Relaxed structures: β-Al0.5In0.25Ga1.25O3/β-Al1.25In0.25Ga0.5O3 on β-AlIn0.5Ga0.5O3(−201)

Each layer is strained to the substrate's lattice, and an alloy is one ordered cell. In a superlattice, the layers' middles were held while the interfaces relaxed.

Bulk beta-Al1.25In0.25Ga0.5O3, strained in its (-201) plane (Al1.25In0.25Ga0.5O3), relaxed in r2SCAN:
{"group": "Pm", "cell": {"a": 5.74, "b": 3.068, "c": 12.131, "beta": 101.3}, "sites": [["Al", "1a", 0.1962, 0, 0.9097], ["Al", "1a", 0.3347, 0, 0.6698], ["Al", "1a", 0.7808, 0, 0.0769], ["Al", "1b", 0.289, 0.5, 0.1447], ["Al", "1b", 0.685, 0.5, 0.8449], ["Ga", "1b", 0.2129, 0.5, 0.4227], ["Ga", "1b", 0.8202, 0.5, 0.6041], ["In", "1a", 0.6748, 0, 0.3372], ["O", "1a", 0.0875, 0, 0.1428], ["O", "1a", 0.2816, 0, 0.5091], ["O", "1a", 0.4336, 0, 0.8303], ["O", "1a", 0.5408, 0, 0.1536], ["O", "1a", 0.767, 0, 0.5189], ["O", "1a", 0.889, 0, 0.8432], ["O", "1b", 0.1363, 0.5, 0.6704], ["O", "1b", 0.2415, 0.5, 0.9863], ["O", "1b", 0.4008, 0.5, 0.3126], ["O", "1b", 0.5755, 0.5, 0.6856], ["O", "1b", 0.7354, 0.5, 0.0005], ["O", "1b", 0.9176, 0.5, 0.3367]]}

A superlattice of the two layers (21 Al, 21 Ga, 6 In and 72 O atoms), relaxed in r2SCAN:
120
Lattice="14.9797 0 0 0 3.068 0 5.9622 0 27.6705" pbc="T T T"
In 5.075 0 0.017
Al 9.987 0 -0.001
O 13.264 0 0.946
O 3.136 0 1.034
O 10.947 1.534 0.954
O 8.53 0 1.233
O 0.804 1.534 1.223
O 5.899 1.534 1.153
Ga 7.611 1.534 1.742
Ga 14.929 0 1.78
Ga 11.152 1.534 2.81
Ga 3.392 0 2.899
O 10.304 0 3.377
O 2.546 1.534 3.473
O 15.177 0 3.649
O 7.436 1.534 3.607
O 5.046 0 3.734
O 12.783 1.534 3.651
Al 5.716 1.534 4.65
In 8.571 0 4.653
Ga 13.455 0 4.651
Al 1.14 1.534 4.656
O 1.791 0 5.624
O 14.466 1.534 5.634
O 6.645 0 5.704
O 9.351 1.534 5.814
O 11.95 0 5.925
O 4.308 1.534 5.874
Ga 3.455 0 6.439
Ga 11.048 1.534 6.43
Ga 14.644 1.534 7.487
Ga 6.893 0 7.567
O 13.787 0 8.04
O 6.04 1.534 8.137
O 3.693 0 8.311
O 10.914 1.534 8.289
O 16.273 1.534 8.325
O 8.543 0 8.404
In 12.063 0 9.312
Ga 16.95 0 9.317
Al 4.632 1.534 9.32
Al 9.21 1.534 9.323
O 5.282 0 10.287
O 2.977 1.534 10.298
O 10.139 0 10.358
O 7.8 1.534 10.529
O 12.832 1.534 10.482
O 15.435 0 10.593
Ga 6.95 0 11.096
Ga 14.53 1.534 11.095
Ga 10.39 0 12.216
Ga 3.16 1.534 12.152
O 17.279 0 12.702
O 9.537 1.534 12.769
O 7.205 0 12.963
O 4.797 1.534 12.977
O 14.38 1.534 12.956
O 12.019 0 13.092
Ga 5.493 0 13.961
In 15.531 0 13.965
Al 8.158 1.534 13.978
Al 12.675 1.534 14.015
O 8.848 0 14.929
O 6.507 1.534 14.942
O 13.61 0 15.064
O 16.332 1.534 15.102
O 3.97 0 15.222
O 11.223 1.534 15.21
Al 10.45 0 15.708
Ga 18.034 1.534 15.692
Ga 6.682 1.534 16.796
Al 13.827 0 16.857
O 5.805 0 17.317
O 13.05 1.534 17.343
O 10.635 0 17.516
O 17.85 1.534 17.547
O 8.314 1.534 17.628
O 15.419 0 17.657
Al 9.004 0 18.532
Al 11.626 1.534 18.532
In 4.039 0 18.555
Al 16.133 1.534 18.561
O 12.323 0 19.478
O 9.968 1.534 19.485
O 17.082 0 19.618
O 4.882 1.534 19.667
O 7.531 0 19.754
O 14.699 1.534 19.78
Ga 6.6 1.534 20.229
Al 13.928 0 20.271
Ga 10.17 1.534 21.343
Al 17.304 0 21.412
O 9.302 0 21.878
O 16.534 1.534 21.902
O 14.12 0 22.077
O 6.374 1.534 22.089
O 18.902 0 22.209
O 11.803 1.534 22.18
In 7.528 0 23.119
Al 12.49 0 23.09
Al 15.113 1.534 23.091
Al 19.619 1.534 23.111
O 15.81 0 24.038
O 13.457 1.534 24.046
O 5.588 0 24.187
O 8.379 1.534 24.223
O 11.025 0 24.309
O 18.186 1.534 24.348
Al 17.411 0 24.837
Ga 10.097 1.534 24.787
Ga 13.652 1.534 25.904
Al 5.812 0 25.985
O 12.788 0 26.439
O 20.018 1.534 26.49
O 17.589 0 26.648
O 9.885 1.534 26.645
O 7.426 0 26.747
O 15.276 1.534 26.753
Al 8.154 1.534 27.644
Al 18.569 1.534 27.655
